Relaxed point defects in Zr4SeS7 (P3m1)

Each is one defect in a periodic cell, named by the atoms that it adds and removes. Nearby atoms may have rearranged, and its site needn't be the most stable one. Unless it was free, the lattice is the bulk crystal's, which may come from another functional.

Zr in place of one S atom (S27Se4Zr17, charge +2), loosely relaxed in r2SCAN+rVV10:
48
Lattice="7.376 0 -5.9214 7.376 0 5.9214 0 -12.7756 0" pbc="T T T"
S 7.371 -8.528 -4.539
S 9.211 -11.776 -4.426
S 5.521 -5.299 -4.426
S 9.308 -5.26 -4.341
S 7.399 -2.2 -4.297
Zr 5.524 -9.703 -3.222
Zr 7.415 -6.395 -3.203
Zr 9.148 -9.654 -3.087
Zr 5.51 -3.198 -2.903
Zr 7.379 -0.065 -2.909
Zr 3.673 -0.024 -2.938
Zr 11.01 -6.363 -2.76
Zr 9.226 -3.196 -2.814
S 7.353 -10.57 -1.627
S 9.128 -7.532 -1.606
Se 3.746 -10.506 -1.453
S 3.725 -4.42 -1.469
S 5.529 -1.072 -1.472
S 1.846 -1.017 -1.475
S 9.227 -1.035 -1.452
Se 11.029 -10.594 -1.429
S 11.09 -4.283 -1.374
Se 7.269 -4.515 -1.276
Zr 5.617 -7.108 0.112
S 7.321 -8.493 1.306
S 11.08 -8.487 1.41
S 3.8 -8.369 1.372
S 9.239 -11.753 1.509
S 12.922 -11.812 1.455
S 5.533 -11.727 1.512
S 9.172 -5.239 1.485
S 5.455 -5.194 1.594
S 3.665 -2.207 1.623
S 7.374 -2.179 1.602
S 11.049 -2.173 1.606
Zr 9.198 -9.514 2.822
Zr 10.955 -6.346 2.781
Zr 7.352 -6.389 2.914
Zr 3.707 -0.073 2.931
Zr 7.397 -0.001 2.938
Zr 5.543 -9.627 2.958
Zr 5.574 -3.152 3.125
Zr 9.212 -3.191 3.092
S 7.409 -10.577 4.325
S 9.293 -7.455 4.319
S 5.58 -7.47 4.381
S 5.551 -0.997 4.449
Se 7.416 -4.313 4.686

Zr in place of one S atom (S27Se4Zr17, charge +4), loosely relaxed in r2SCAN+rVV10:
48
Lattice="7.376 0 -5.9214 7.376 0 5.9214 0 -12.7756 0" pbc="T T T"
S 7.357 -2.128 -4.587
S 5.501 -11.641 -4.368
S 9.285 -11.641 -4.311
S 7.378 -8.625 -4.269
Zr 5.499 -3.34 -3.242
Zr 9.228 -3.221 -3.179
Zr 7.392 -0.053 -3.226
Zr 3.659 -6.408 -2.915
Zr 7.394 -6.426 -2.946
Zr 5.543 -9.561 -2.817
Zr 9.283 -9.513 -2.842
Zr 10.95 -0.042 -2.752
S 3.659 -4.176 -1.689
S 11.041 -4.163 -1.658
S 5.568 -1.223 -1.655
S 9.113 -1.158 -1.592
S 5.528 -7.421 -1.461
S 9.254 -7.384 -1.483
Se 7.344 -4.187 -1.494
S 1.943 -1.188 -1.54
S 12.846 -1.117 -1.469
S 12.915 -7.268 -1.444
S 7.399 -10.841 -1.345
Se 11.079 -10.659 -1.216
Se 3.893 -10.901 -1.039
Zr 5.986 -12.33 0.037
S 11.059 -2.061 1.346
S 12.896 -5.473 1.448
S 1.824 -5.391 1.433
S 9.231 -5.371 1.43
S 5.517 -5.294 1.425
S 3.718 -1.89 1.409
S 7.22 -1.716 1.403
S 7.34 -8.624 1.647
S 9.107 -11.643 1.71
S 3.745 -8.602 1.656
S 11.04 -8.646 1.713
Zr 9.231 -3.172 2.724
Zr 5.489 -3.135 2.798
Zr 11.024 -0.048 2.842
Zr 3.68 -6.304 2.908
Zr 7.372 -6.299 2.855
Zr 9.11 -9.509 3.148
Zr 5.535 -9.369 3.283
Zr 7.42 -12.773 3.351
S 9.164 -7.357 4.448
Se 7.378 -4.147 4.406
S 7.337 -10.605 4.616

Zr in place of one S atom (S27Se4Zr17, charge +6), loosely relaxed in r2SCAN+rVV10:
48
Lattice="7.376 0 -5.9214 7.376 0 5.9214 0 -12.7756 0" pbc="T T T"
S 7.36 -8.538 -4.653
S 9.177 -11.82 -4.471
S 7.4 -2.304 -4.209
Zr 5.55 -9.911 -3.503
Zr 7.59 -6.351 -3.445
Zr 9.085 -9.674 -3.183
Zr 5.467 -3.28 -2.857
Zr 7.376 -0.156 -2.871
Zr 3.68 -0.14 -2.926
Zr 9.323 -3.127 -2.759
Zr 11.052 -6.368 -2.66
S 7.269 -10.554 -1.743
S 9.088 -7.541 -1.716
Se 3.854 -10.536 -1.543
Se 11.013 -10.533 -1.517
S 3.683 -4.57 -1.485
S 12.899 -7.547 -1.443
S 5.517 -1.143 -1.441
S 1.83 -0.979 -1.437
S 9.248 -1.01 -1.425
S 12.919 -0.829 -1.424
Se 7.121 -4.841 -1.287
S 11.05 -4.281 -1.293
Zr 5.674 -6.886 0.228
S 7.338 -8.271 1.342
S 3.854 -8.244 1.284
S 12.916 -12.028 1.357
S 11.094 -8.495 1.367
S 9.28 -11.762 1.468
S 5.53 -11.682 1.452
S 12.88 -5.359 1.48
S 2.074 -5.203 1.538
S 8.967 -5.188 1.547
S 11.026 -2.253 1.622
S 3.714 -2.222 1.685
S 7.325 -2.205 1.709
S 5.539 -5.154 1.803
Zr 10.809 -6.275 2.568
Zr 9.342 -9.641 2.818
Zr 3.674 -12.722 2.878
Zr 7.403 -12.708 2.903
Zr 5.554 -9.594 2.865
Zr 9.203 -3.122 3.173
Zr 7.389 -6.355 3.319
Zr 5.527 -2.947 3.341
S 7.418 -10.521 4.253
S 9.354 -7.5 4.289
Se 7.37 -4.238 4.813

Zr in place of one S atom (S27Se4Zr17, charge -2), loosely relaxed in r2SCAN+rVV10:
48
Lattice="7.376 0 -5.9214 7.376 0 5.9214 0 -12.7756 0" pbc="T T T"
S 7.372 -8.501 -4.46
S 5.537 -11.742 -4.405
S 9.217 -11.74 -4.396
S 5.545 -5.34 -4.389
S 7.387 -2.137 -4.364
Zr 5.577 -9.624 -3.098
Zr 7.496 -6.395 -3.102
Zr 9.362 -9.502 -3.04
Zr 5.518 -3.167 -2.984
Zr 7.414 -12.759 -2.91
Zr 9.269 -3.196 -2.937
S 7.38 -10.59 -1.58
S 3.702 -4.351 -1.554
S 9.186 -7.451 -1.546
S 11.05 -4.296 -1.511
S 5.524 -1.074 -1.519
S 9.239 -1.069 -1.504
Se 3.694 -10.55 -1.434
Se 11.083 -10.648 -1.395
Se 7.35 -4.371 -1.364
Zr 5.489 -7.387 0.2
S 7.389 -8.513 1.249
S 3.637 -8.525 1.307
S 9.184 -5.267 1.447
S 5.518 -5.25 1.371
S 5.536 -11.739 1.478
S 9.215 -11.727 1.51
S 11.093 -8.519 1.488
S 1.87 -5.288 1.46
S 3.669 -2.173 1.516
S 7.39 -2.153 1.538
S 11.056 -2.135 1.531
Zr 5.541 -9.482 2.805
Zr 7.3 -6.455 2.84
Zr 10.95 -6.373 2.783
Zr 9.03 -9.475 2.853
Zr 3.765 -6.446 2.874
Zr 5.525 -3.335 2.944
Zr 3.719 -0.025 2.919
Zr 11.027 -12.751 2.967
Zr 9.204 -3.177 2.976
Zr 7.357 0.001 2.958
S 7.359 -10.635 4.344
S 9.266 -7.437 4.345
S 5.54 -7.48 4.387
S 5.532 -1.091 4.36
S 9.214 -1.049 4.417
Se 7.392 -4.316 4.571

Zr in place of one S atom (S27Se4Zr17, charge +3, atomic moments summing to 0.6 μB), loosely relaxed in r2SCAN+rVV10:
48
Lattice="7.376 0 -5.9214 7.376 0 5.9214 0 -12.7756 0" pbc="T T T"
S 7.356 -2.113 -4.562
S 5.511 -11.658 -4.36
S 9.263 -11.631 -4.329
S 7.374 -8.62 -4.279
Zr 5.504 -3.302 -3.205
Zr 9.23 -3.189 -3.157
Zr 7.409 -0.045 -3.16
Zr 7.374 -6.424 -2.952
Zr 9.267 -9.523 -2.853
Zr 3.665 -6.409 -2.934
Zr 5.515 -9.567 -2.841
Zr 11.005 -0.008 -2.823
S 3.665 -4.189 -1.68
S 11.037 -4.172 -1.652
S 5.54 -1.188 -1.632
S 9.168 -1.126 -1.594
S 5.523 -7.427 -1.468
S 9.237 -7.39 -1.486
S 12.91 -7.316 -1.475
Se 7.368 -4.188 -1.488
S 1.933 -1.181 -1.54
S 12.837 -1.111 -1.473
S 7.354 -10.81 -1.345
Se 11.068 -10.668 -1.23
Se 3.836 -10.851 -1.116
Zr 6.041 -12.379 0.214
S 9.234 -5.363 1.441
S 5.518 -5.297 1.446
S 11.062 -2.065 1.361
S 3.73 -1.913 1.393
S 7.251 -1.782 1.407
S 1.817 -5.365 1.453
S 12.898 -5.438 1.451
S 3.731 -8.594 1.635
S 7.348 -8.635 1.646
S 9.088 -11.649 1.673
S 11.033 -8.63 1.671
Zr 9.231 -3.154 2.747
Zr 5.491 -3.13 2.817
Zr 3.67 -6.32 2.913
Zr 7.384 -6.326 2.861
Zr 11.014 -0.024 2.85
Zr 9.162 -9.541 3.151
Zr 5.53 -9.418 3.229
Zr 7.404 -12.767 3.321
S 9.18 -7.371 4.443
Se 7.374 -4.163 4.409
S 7.338 -10.61 4.599

Zr in place of one S atom (S27Se4Zr17, charge +1, atomic moments summing to 1.6 μB), loosely relaxed in r2SCAN+rVV10:
48
Lattice="7.376 0 -5.9214 7.376 0 5.9214 0 -12.7756 0" pbc="T T T"
S 7.366 -8.501 -4.494
S 9.207 -11.763 -4.388
S 5.538 -5.341 -4.379
S 7.396 -2.171 -4.294
Zr 5.542 -9.75 -3.24
Zr 7.533 -6.352 -3.193
Zr 9.236 -9.581 -3.064
Zr 11.105 -6.4 -2.895
Zr 5.499 -3.185 -2.931
Zr 3.643 -0.037 -2.914
Zr 7.404 -0.045 -2.874
Zr 9.269 -3.174 -2.826
S 7.341 -10.562 -1.616
S 9.156 -7.474 -1.583
Se 3.75 -10.533 -1.454
S 3.715 -4.413 -1.502
S 5.529 -1.086 -1.471
Se 11.05 -10.605 -1.4
S 11.063 -4.294 -1.413
S 9.233 -1.052 -1.436
S 1.838 -1.033 -1.441
Se 7.301 -4.459 -1.332
Zr 5.548 -7.247 0.222
S 7.384 -8.516 1.314
S 3.687 -8.472 1.368
S 12.909 -11.841 1.467
S 5.535 -11.73 1.509
S 9.239 -11.749 1.535
S 11.093 -8.489 1.458
S 1.935 -5.254 1.497
S 5.498 -5.176 1.525
S 9.134 -5.233 1.468
S 3.657 -2.173 1.607
S 7.386 -2.167 1.618
S 11.049 -2.152 1.575
Zr 10.889 -6.321 2.743
Zr 5.552 -9.56 2.891
Zr 9.13 -9.504 2.854
Zr 7.31 -6.426 2.925
Zr 7.38 -12.758 2.979
Zr 3.714 -0.022 2.953
Zr 5.542 -3.213 3.086
Zr 9.208 -3.162 3.076
S 9.299 -7.448 4.336
S 7.386 -10.602 4.358
S 5.551 -7.484 4.41
S 5.539 -1.02 4.441
Se 7.406 -4.296 4.656

Zr in place of one S atom (S27Se4Zr17, charge +5, atomic moments summing to 0.5 μB), loosely relaxed in r2SCAN+rVV10:
48
Lattice="7.376 0 -5.9214 7.376 0 5.9214 0 -12.7756 0" pbc="T T T"
S 7.352 -8.522 -4.611
S 9.177 -11.801 -4.465
S 5.508 -5.327 -4.421
S 7.391 -2.262 -4.242
Zr 5.543 -9.839 -3.403
Zr 7.519 -6.361 -3.319
Zr 9.087 -9.66 -3.158
Zr 3.674 -0.116 -2.936
Zr 7.373 -0.127 -2.888
Zr 5.491 -3.256 -2.85
Zr 9.268 -3.161 -2.762
Zr 11.049 -6.359 -2.723
S 7.298 -10.557 -1.697
S 9.119 -7.54 -1.677
Se 3.81 -10.548 -1.505
Se 11.02 -10.545 -1.517
S 12.894 -7.532 -1.476
S 5.515 -1.106 -1.451
S 12.912 -0.885 -1.456
S 3.707 -4.505 -1.446
S 1.829 -0.994 -1.449
S 9.236 -1.016 -1.442
Se 7.22 -4.675 -1.26
S 11.065 -4.287 -1.335
Zr 5.685 -6.984 0.115
S 3.852 -8.273 1.273
S 7.356 -8.316 1.34
S 12.909 -11.945 1.389
S 11.085 -8.495 1.393
S 9.264 -11.758 1.463
S 5.528 -11.696 1.457
S 1.988 -5.233 1.55
S 9.059 -5.233 1.574
S 11.038 -2.236 1.618
S 5.541 -5.191 1.717
S 3.671 -2.224 1.658
S 7.352 -2.201 1.671
Zr 10.892 -6.314 2.691
Zr 9.317 -9.642 2.827
Zr 3.671 -12.748 2.878
Zr 7.401 -12.735 2.908
Zr 5.553 -9.598 2.864
Zr 9.222 -3.149 3.147
Zr 5.519 -2.993 3.241
Zr 7.393 -6.356 3.26
S 7.402 -10.54 4.261
S 9.316 -7.517 4.317
Se 7.358 -4.246 4.766

Zr in place of one S atom (S27Se4Zr17, charge -1, atomic moments summing to 0.4 μB), loosely relaxed in r2SCAN+rVV10:
48
Lattice="7.376 0 -5.9214 7.376 0 5.9214 0 -12.7756 0" pbc="T T T"
S 7.369 -8.504 -4.473
S 9.21 -11.755 -4.392
S 5.546 -5.357 -4.384
S 7.39 -2.145 -4.34
Zr 5.567 -9.739 -3.224
Zr 7.573 -6.356 -3.192
Zr 9.343 -9.526 -3.032
Zr 5.506 -3.176 -2.982
Zr 9.296 -3.184 -2.907
Zr 3.645 -0.002 -2.928
Zr 7.426 -0.014 -2.89
S 7.337 -10.576 -1.61
S 9.168 -7.446 -1.577
S 3.7 -4.38 -1.568
Se 3.738 -10.53 -1.455
S 11.059 -4.3 -1.492
S 5.528 -1.095 -1.504
S 9.24 -1.075 -1.484
Se 11.076 -10.642 -1.379
Se 7.335 -4.4 -1.395
Zr 5.494 -7.387 0.255
S 3.622 -8.539 1.337
S 7.411 -8.524 1.281
S 1.915 -5.262 1.423
S 5.521 -5.222 1.388
S 9.137 -5.242 1.41
S 12.921 -11.821 1.459
S 5.533 -11.728 1.478
S 9.23 -11.74 1.525
S 11.098 -8.503 1.482
S 3.662 -2.156 1.534
S 11.047 -2.121 1.544
S 7.396 -2.144 1.561
Zr 10.87 -6.323 2.71
Zr 5.545 -9.477 2.826
Zr 3.729 -12.767 2.929
Zr 9.053 -9.494 2.864
Zr 7.276 -6.45 2.857
Zr 3.788 -6.443 2.883
Zr 7.345 -12.741 2.966
Zr 5.519 -3.306 2.965
Zr 9.184 -3.169 3
S 9.284 -7.43 4.321
S 7.371 -10.625 4.363
S 5.533 -7.476 4.408
S 5.532 -1.069 4.372
S 9.215 -1.051 4.432
Se 7.381 -4.297 4.582

Zr in place of one Se atom (S28Se3Zr17, charge +2), loosely relaxed in r2SCAN+rVV10:
48
Lattice="7.376 0 -5.9214 7.376 0 5.9214 0 -12.7756 0" pbc="T T T"
S 7.316 -8.478 -4.383
S 7.391 -2.163 -4.403
S 5.554 -5.368 -4.317
S 9.21 -5.365 -4.327
Zr 9.186 -9.554 -3.166
Zr 5.496 -3.233 -2.997
Zr 7.456 -0.069 -3.01
Zr 7.386 -6.395 -2.874
Zr 11.076 -6.398 -2.888
Zr 9.241 -3.242 -2.936
Zr 3.693 -0.077 -2.925
Zr 5.605 -9.535 -2.786
Zr 3.639 -6.365 -2.828
S 7.474 -10.689 -1.579
S 5.57 -1.019 -1.581
S 9.268 -0.991 -1.585
S 9.28 -7.623 -1.48
S 12.866 -7.61 -1.478
S 11.062 -4.269 -1.47
S 3.666 -4.217 -1.488
Se 3.63 -10.643 -1.381
S 1.802 -7.495 -1.448
S 5.513 -7.463 -1.412
Se 7.365 -4.233 -1.306
Zr 10.997 -10.429 0.141
S 1.849 -11.72 1.438
S 5.53 -11.693 1.419
S 9.265 -11.734 1.363
S 12.809 -11.606 1.394
S 7.396 -8.459 1.448
S 3.697 -8.496 1.492
S 11.146 -8.419 1.528
S 3.688 -2.195 1.459
S 7.346 -2.161 1.527
S 11.057 -2.131 1.491
S 5.54 -5.352 1.608
S 9.205 -5.373 1.583
Zr 3.711 -0.1 2.742
Zr 5.632 -9.546 2.785
Zr 7.362 -12.72 2.888
Zr 9.234 -9.565 2.866
Zr 9.213 -3.189 2.911
Zr 5.532 -3.206 2.989
Zr 7.385 -6.414 3.076
S 7.301 -10.622 4.34
S 9.187 -1.018 4.342
S 5.481 -0.947 4.333
Se 7.38 -4.222 4.614

Zr in place of one Se atom (S28Se3Zr17, charge +4), loosely relaxed in r2SCAN+rVV10:
48
Lattice="7.376 0 -5.9214 7.376 0 5.9214 0 -12.7756 0" pbc="T T T"
S 7.415 -2.146 -4.455
S 7.299 -8.487 -4.425
S 5.535 -5.366 -4.368
S 9.211 -5.361 -4.363
Zr 9.164 -9.536 -3.205
Zr 5.551 -3.175 -3.065
Zr 9.245 -3.247 -2.969
Zr 7.494 -0.067 -3.028
Zr 7.395 -6.386 -2.901
Zr 11.066 -6.416 -2.913
Zr 3.694 -0.077 -2.94
Zr 5.597 -9.528 -2.788
Zr 3.689 -6.229 -2.846
S 7.476 -10.68 -1.609
S 5.574 -1.015 -1.615
S 9.304 -0.98 -1.608
S 9.261 -7.62 -1.522
S 1.871 -7.455 -1.472
S 5.51 -7.447 -1.466
S 11.068 -4.274 -1.505
S 3.692 -4.171 -1.53
Se 3.684 -10.674 -1.357
Se 7.37 -4.224 -1.347
Zr 11.091 -10.505 0.102
S 1.845 -11.709 1.397
S 5.54 -11.71 1.391
S 9.3 -11.616 1.353
S 12.862 -11.619 1.376
S 3.688 -8.491 1.439
S 3.69 -2.219 1.413
S 7.461 -8.487 1.484
S 11.07 -8.521 1.506
S 7.343 -2.15 1.464
S 11.07 -2.095 1.454
S 5.547 -5.36 1.562
S 9.22 -5.368 1.555
Zr 5.593 -9.535 2.705
Zr 3.69 -0.114 2.66
Zr 9.21 -3.175 2.853
Zr 7.262 -0.069 2.889
Zr 7.36 -6.39 3.023
Zr 5.512 -3.246 2.952
Zr 9.158 -9.526 3.109
S 7.288 -10.681 4.299
S 5.458 -0.973 4.316
S 9.185 -1.012 4.298
S 5.493 -7.627 4.402
Se 7.389 -4.225 4.573

Zr in place of one Se atom (S28Se3Zr17, charge +6), relaxed in r2SCAN+rVV10:
48
Lattice="7.376 0 -5.9214 7.376 0 5.9214 0 -12.7756 0" pbc="T T T"
S 7.149 -8.406 -4.478
S 7.422 -2.158 -4.447
S 5.508 -5.374 -4.291
S 9.186 -5.411 -4.34
Zr 8.999 -9.459 -3.425
Zr 5.553 -3.135 -3.047
Zr 7.541 -0.089 -3.026
Zr 11.058 -6.467 -2.936
Zr 9.227 -3.318 -2.946
Zr 7.351 -6.344 -2.83
Zr 5.567 -9.507 -2.692
Zr 3.688 -6.159 -2.7
S 7.523 -10.65 -1.672
S 9.388 -0.988 -1.668
S 9.281 -7.765 -1.573
S 5.58 -0.974 -1.631
S 11.063 -4.338 -1.499
S 3.691 -4.083 -1.469
S 1.863 -7.451 -1.381
S 5.52 -7.433 -1.373
Se 3.681 -10.704 -1.319
Se 7.371 -4.21 -1.292
Zr 11.114 -10.326 0.247
S 9.336 -11.531 1.326
S 3.688 -2.404 1.325
S 1.861 -11.719 1.372
S 5.521 -11.728 1.358
S 12.848 -11.54 1.368
S 3.687 -8.54 1.399
S 7.604 -8.408 1.427
S 11.071 -2.091 1.448
S 7.33 -2.165 1.476
S 11.075 -8.422 1.622
S 5.571 -5.421 1.594
S 9.242 -5.377 1.628
Zr 5.757 -9.468 2.479
Zr 3.69 -0.323 2.454
Zr 9.209 -3.132 2.869
Zr 7.217 -0.087 2.882
Zr 11.067 -0.071 2.944
Zr 5.525 -3.324 2.98
Zr 7.414 -6.355 3.094
Zr 9.194 -9.513 3.196
S 7.239 -10.649 4.236
S 5.379 -0.982 4.249
S 5.457 -7.794 4.348
S 9.172 -0.973 4.286
Se 7.389 -4.215 4.621

Zr in place of one Se atom (S28Se3Zr17, charge -2), loosely relaxed in r2SCAN+rVV10:
48
Lattice="7.376 0 -5.9214 7.376 0 5.9214 0 -12.7756 0" pbc="T T T"
S 7.378 -8.487 -4.474
S 9.241 -11.706 -4.4
S 5.568 -5.341 -4.356
S 7.387 -2.15 -4.366
S 9.215 -5.304 -4.324
Zr 5.476 -9.624 -3.066
Zr 9.122 -9.565 -3.077
Zr 7.232 -12.699 -2.984
Zr 5.489 -3.171 -2.961
Zr 7.347 -6.417 -2.92
Zr 11.061 -6.367 -2.929
Zr 9.213 -3.13 -2.904
S 7.435 -10.629 -1.531
S 5.543 -7.492 -1.508
S 9.24 -7.541 -1.511
S 3.691 -4.291 -1.543
S 11.064 -4.263 -1.482
S 5.515 -1.066 -1.529
S 9.232 -0.977 -1.532
Se 3.691 -10.652 -1.363
Se 7.37 -4.258 -1.32
Zr 11.048 -10.637 0.267
S 12.966 -11.743 1.346
S 9.151 -11.747 1.355
S 11.063 -8.45 1.371
S 5.518 -11.706 1.523
S 7.375 -8.494 1.45
S 11.062 -2.15 1.48
S 3.688 -2.131 1.527
S 3.693 -8.514 1.558
S 5.54 -5.308 1.603
S 9.187 -5.344 1.564
S 7.367 -2.148 1.561
Zr 11.061 -12.698 2.848
Zr 5.631 -9.567 2.858
Zr 9.273 -9.628 2.858
Zr 3.695 -0.025 2.884
Zr 7.516 -12.695 2.951
Zr 11.064 -6.542 2.957
Zr 7.414 -6.426 3.001
Zr 9.263 -3.177 2.966
Zr 5.541 -3.132 3.015
S 7.324 -10.626 4.405
S 5.513 -7.537 4.412
S 9.216 -7.491 4.419
S 9.239 -1.071 4.397
S 5.518 -0.984 4.397
Se 7.38 -4.261 4.6

Zr in place of one Se atom (S28Se3Zr17, charge +3, atomic moments summing to 0.6 μB), loosely relaxed in r2SCAN+rVV10:
48
Lattice="7.376 0 -5.9214 7.376 0 5.9214 0 -12.7756 0" pbc="T T T"
S 7.32 -8.469 -4.42
S 7.407 -2.158 -4.423
S 5.538 -5.373 -4.321
S 9.209 -5.365 -4.319
Zr 9.155 -9.547 -3.159
Zr 5.55 -3.183 -3.015
Zr 7.436 -0.02 -3.032
Zr 5.564 -9.555 -2.881
Zr 7.382 -6.402 -2.854
Zr 11.059 -6.418 -2.882
Zr 9.222 -3.235 -2.936
Zr 3.69 -0.063 -2.931
Zr 3.703 -6.296 -2.805
S 7.467 -10.664 -1.595
S 5.571 -1.01 -1.588
S 9.276 -0.966 -1.601
S 9.262 -7.627 -1.477
S 12.859 -7.63 -1.476
S 11.065 -4.272 -1.481
S 3.695 -4.184 -1.495
Se 3.695 -10.658 -1.354
S 1.866 -7.471 -1.419
S 5.538 -7.485 -1.43
Se 7.367 -4.231 -1.304
Zr 11.103 -10.42 0.076
S 1.85 -11.702 1.42
S 5.53 -11.709 1.422
S 12.841 -11.663 1.365
S 9.318 -11.598 1.37
S 3.685 -8.496 1.476
S 7.435 -8.484 1.527
S 11.038 -8.459 1.547
S 3.685 -2.207 1.462
S 7.35 -2.156 1.497
S 11.071 -2.119 1.497
S 5.548 -5.369 1.607
S 9.211 -5.373 1.608
Zr 3.684 -0.103 2.719
Zr 5.567 -9.554 2.757
Zr 9.22 -3.194 2.906
Zr 7.287 -0.057 2.9
Zr 5.522 -3.24 2.984
Zr 9.151 -9.537 3.118
Zr 7.369 -6.406 3.063
S 7.288 -10.687 4.33
S 5.474 -0.978 4.332
S 9.179 -1.007 4.327
Se 7.386 -4.234 4.611

Zr in place of one Se atom (S28Se3Zr17, charge +1, atomic moments summing to 0.8 μB), relaxed in r2SCAN+rVV10:
48
Lattice="7.376 0 -5.9214 7.376 0 5.9214 0 -12.7756 0" pbc="T T T"
S 7.273 -8.442 -4.486
S 7.397 -2.175 -4.365
S 5.544 -5.331 -4.329
S 9.196 -5.336 -4.31
Zr 9.039 -9.499 -3.213
Zr 7.338 -12.763 -2.997
Zr 5.465 -9.599 -2.968
Zr 5.505 -3.166 -2.954
Zr 3.686 -6.4 -2.876
Zr 7.322 -6.384 -2.869
Zr 11.064 -6.391 -2.919
Zr 9.204 -3.216 -2.889
S 7.461 -10.635 -1.6
S 9.289 -0.961 -1.591
S 9.231 -7.598 -1.536
S 1.852 -7.489 -1.461
S 5.522 -7.492 -1.458
S 11.065 -4.294 -1.461
S 3.689 -4.243 -1.488
S 5.535 -1.032 -1.536
Se 3.687 -10.656 -1.309
Se 7.364 -4.249 -1.279
Zr 11.066 -10.566 0.303
S 9.174 -11.739 1.375
S 12.957 -11.737 1.38
S 7.478 -8.441 1.433
S 11.065 -8.391 1.438
S 1.867 -11.69 1.476
S 5.509 -11.689 1.475
S 3.689 -8.537 1.526
S 3.69 -2.255 1.457
S 11.062 -2.129 1.512
S 5.556 -5.336 1.61
S 9.21 -5.333 1.592
S 7.355 -2.172 1.558
Zr 5.716 -9.498 2.709
Zr 3.69 -0.183 2.691
Zr 7.42 -12.752 2.924
Zr 11.064 -12.734 2.926
Zr 9.288 -9.602 2.947
Zr 5.553 -3.215 3.033
Zr 9.244 -3.165 2.97
Zr 7.43 -6.381 3.053
S 7.289 -10.63 4.326
S 5.461 -0.961 4.331
S 5.523 -7.597 4.385
S 9.217 -1.034 4.385
Se 7.388 -4.248 4.646

Zr in place of one Se atom (S28Se3Zr17, charge +5, atomic moments summing to 0.4 μB), relaxed in r2SCAN+rVV10:
48
Lattice="7.376 0 -5.9214 7.376 0 5.9214 0 -12.7756 0" pbc="T T T"
S 7.241 -8.466 -4.457
S 5.528 -5.361 -4.361
S 9.202 -5.375 -4.378
S 7.42 -2.142 -4.444
Zr 9.078 -9.488 -3.284
Zr 5.546 -3.157 -3.061
Zr 9.239 -3.293 -2.966
Zr 7.517 -0.071 -3.014
Zr 7.372 -6.358 -2.894
Zr 11.061 -6.428 -2.933
Zr 3.693 -0.085 -2.917
Zr 3.69 -6.199 -2.821
Zr 5.571 -9.522 -2.75
S 7.49 -10.656 -1.621
S 9.255 -7.649 -1.551
S 5.587 -1.009 -1.604
S 9.345 -0.996 -1.632
S 1.873 -7.439 -1.451
S 5.51 -7.434 -1.45
S 11.069 -4.298 -1.501
S 3.692 -4.148 -1.514
Se 3.687 -10.683 -1.319
Se 7.37 -4.22 -1.335
Zr 11.077 -10.494 0.177
S 1.856 -11.708 1.405
S 5.529 -11.711 1.401
S 9.295 -11.61 1.379
S 12.853 -11.607 1.393
S 3.691 -8.515 1.433
S 3.691 -2.294 1.361
S 7.517 -8.467 1.459
S 11.07 -8.499 1.534
S 7.338 -2.142 1.477
S 11.069 -2.079 1.457
S 5.556 -5.379 1.553
S 9.231 -5.36 1.557
Zr 5.681 -9.491 2.63
Zr 3.691 -0.229 2.567
Zr 9.214 -3.156 2.857
Zr 7.242 -0.07 2.906
Zr 7.392 -6.358 3.028
Zr 5.521 -3.291 2.956
Zr 9.19 -9.52 3.159
S 7.273 -10.653 4.294
S 5.416 -0.992 4.29
S 9.172 -1.008 4.315
S 5.502 -7.652 4.363
Se 7.39 -4.221 4.584

Zr in place of one Se atom (S28Se3Zr17, charge -1, atomic moments summing to 0.4 μB), loosely relaxed in r2SCAN+rVV10:
48
Lattice="7.376 0 -5.9214 7.376 0 5.9214 0 -12.7756 0" pbc="T T T"
S 7.326 -8.446 -4.487
S 9.245 -11.698 -4.415
S 5.558 -5.325 -4.353
S 9.212 -5.316 -4.309
S 7.384 -2.17 -4.349
Zr 9.042 -9.525 -3.167
Zr 7.253 -12.714 -2.985
Zr 5.445 -9.619 -3.045
Zr 3.69 -6.505 -2.946
Zr 7.307 -6.378 -2.893
Zr 11.066 -6.386 -2.921
Zr 5.475 -3.158 -2.949
Zr 9.189 -3.183 -2.877
S 7.453 -10.621 -1.562
S 9.274 -0.968 -1.567
S 9.22 -7.575 -1.541
S 5.528 -7.483 -1.49
S 3.69 -4.278 -1.519
S 11.063 -4.293 -1.465
S 5.527 -1.06 -1.52
Se 3.692 -10.659 -1.336
Se 7.358 -4.248 -1.287
Zr 11.056 -10.626 0.324
S 9.146 -11.749 1.37
S 12.973 -11.745 1.364
S 7.425 -8.452 1.44
S 11.063 -8.419 1.384
S 5.513 -11.696 1.511
S 3.688 -2.207 1.502
S 11.064 -2.141 1.488
S 3.691 -8.538 1.557
S 5.543 -5.319 1.609
S 9.196 -5.327 1.571
S 7.367 -2.168 1.578
Zr 5.708 -9.524 2.768
Zr 3.693 -0.136 2.762
Zr 7.498 -12.71 2.948
Zr 11.061 -12.691 2.865
Zr 9.307 -9.625 2.877
Zr 7.445 -6.382 3.027
Zr 5.565 -3.189 3.043
Zr 9.277 -3.157 2.979
S 7.305 -10.616 4.371
S 5.535 -7.571 4.387
S 9.227 -7.478 4.429
S 9.228 -1.061 4.407
S 5.475 -0.977 4.359
Se 7.397 -4.25 4.635
